Relaxed point defects in InGa2AlO6 (C2/c)

Each is one defect in a periodic cell, named by the atoms that it adds and removes. Nearby atoms may have rearranged, and its site needn't be the most stable one. Unless it was free, the lattice is the bulk crystal's, which may come from another functional.

One interstitial S atom (Al8Ga16In8O48S, charge +3, atomic moments summing to 0.8 μB), loosely relaxed in r2SCAN:
81
Lattice="-8.6794 0 -5.2005 0.7479 -8.9923 -5.1963 -0.7479 -8.9923 5.1963" pbc="T T T"
In -8.08 -8.193 -9.085
O -7.245 -11.326 -7.302
O -7.313 -8.107 -7.062
O -7.205 -5.326 -7.126
Ga -5.467 -8.124 -6.754
Al -3.882 -10.932 -6.661
Al -8.454 -15.52 -6.511
In -8.489 -9.848 -6.462
Al -8.479 -6.573 -6.492
Ga -2.073 -8.188 -6.31
Ga -6.747 -3.743 -6.264
Ga -6.758 -12.691 -6.204
O -4.878 -12.486 -5.901
O -5.061 -9.74 -5.879
O -4.939 -6.818 -5.609
O -2.877 -10.798 -4.884
O -7.755 -15.663 -4.815
O -7.747 -6.649 -4.789
S -1.776 -11.884 -4.648
O -2.826 -8.082 -4.579
O -7.45 -12.727 -4.468
O -2.976 -5.401 -4.485
O -7.497 -3.753 -4.547
O -7.709 -1.026 -4.516
O -7.677 -9.958 -4.426
Ga -5.837 -9.76 -4.172
In -4.143 -3.65 -3.961
In -4.404 -12.753 -3.86
Al -8.853 -11.529 -3.904
In -8.838 -8.187 -3.899
Al -4.187 -6.914 -3.914
Al -8.563 -2.526 -3.761
Ga -7.232 -14.394 -3.64
Ga -7.149 -5.378 -3.649
Ga -2.409 -9.443 -3.476
O -5.516 -17.225 -3.298
O -5.392 -14.507 -3.299
O -0.612 -9.917 -3.289
O -5.468 -8.169 -3.287
O -5.312 -5.39 -3.317
O -0.531 -12.815 -3.22
O -5.176 -11.044 -3.061
O -5.329 -2.161 -3.097
O -0.578 -6.699 -2.998
O -3.413 -15.884 -2.221
O -3.375 -6.838 -2.212
O -8.306 -11.478 -2.109
O -3.295 -12.564 -1.989
O -3.235 -0.796 -1.995
O -3.196 -9.697 -1.869
O -8.041 -8.068 -1.873
O -7.885 -5.279 -1.921
O -3.321 -3.549 -1.916
Ga -1.488 -3.898 -1.747
Ga -6.194 -8.129 -1.563
Ga -1.497 -12.706 -1.518
In -4.47 -14.358 -1.302
Al -4.505 -10.967 -1.329
In -9.196 -9.8 -1.336
In -4.496 -5.327 -1.298
Ga -2.839 -8.076 -0.988
O -5.66 -12.568 -0.823
O -0.993 -17.169 -0.707
O -1.138 -14.342 -0.712
O -5.867 -9.774 -0.731
O -0.987 -8.085 -0.704
O -1.142 -5.336 -0.662
O -0.875 -11.421 -0.411
O -5.641 -6.843 -0.411
O -1.216 -2.491 -0.27
O -3.764 -11.127 0.35
O -3.581 -8.207 0.694
O -3.756 -5.436 0.757
Ga -1.881 -14.457 0.989
Ga -6.579 -9.814 0.981
Ga -1.905 -5.485 1.062
Al -4.931 -7.021 1.294
Ga -3.187 -9.843 1.502
O -1.487 -12.81 1.81
O -1.359 -9.968 1.879
O -1.311 -6.709 2.224
